Relaxed surfaces of Y5Al2Te2 (Cmce)

Miller indices refer to the conventional cell with roughly a = 15.5 Å, b = 7.9 Å, c = 8.0 Å. A slab's termination, or an adsorbate's site, needn't be the most stable one. Unless it was free, the lattice is the bulk crystal's, which may come from another functional.

A (100) slab (8 Al, 8 Te and 20 Y atoms, net moment 11 μB), relaxed in r2SCAN+rVV10:
36
Lattice="7.973 0 0 0 7.9403 0 0 0 29.328" pbc="T T F"
Te 0 0 7.638
Te 3.987 3.97 7.638
Y 5.394 1.401 8.797
Y 1.407 2.569 8.797
Y 6.566 5.371 8.797
Y 2.579 6.539 8.797
Y 0 0 10.821
Al 3.019 0.955 10.801
Al 7.006 3.015 10.801
Y 3.987 3.97 10.821
Al 0.967 4.925 10.801
Al 4.954 6.985 10.801
Y 5.337 1.339 12.811
Y 1.351 2.631 12.811
Y 6.622 5.309 12.811
Y 2.636 6.601 12.811
Te 0 0 13.976
Te 3.987 3.97 13.976
Te 3.987 0 15.352
Te 0 3.97 15.352
Y 1.351 1.339 16.516
Y 5.337 2.631 16.516
Y 2.636 5.309 16.516
Y 6.622 6.601 16.516
Y 3.987 0 18.507
Al 7.006 0.955 18.527
Al 3.019 3.015 18.527
Y 0 3.97 18.507
Al 4.954 4.925 18.527
Al 0.967 6.985 18.527
Y 1.407 1.401 20.531
Y 5.394 2.569 20.531
Y 2.579 5.371 20.531
Y 6.566 6.539 20.531
Te 3.987 0 21.69
Te 0 3.97 21.69
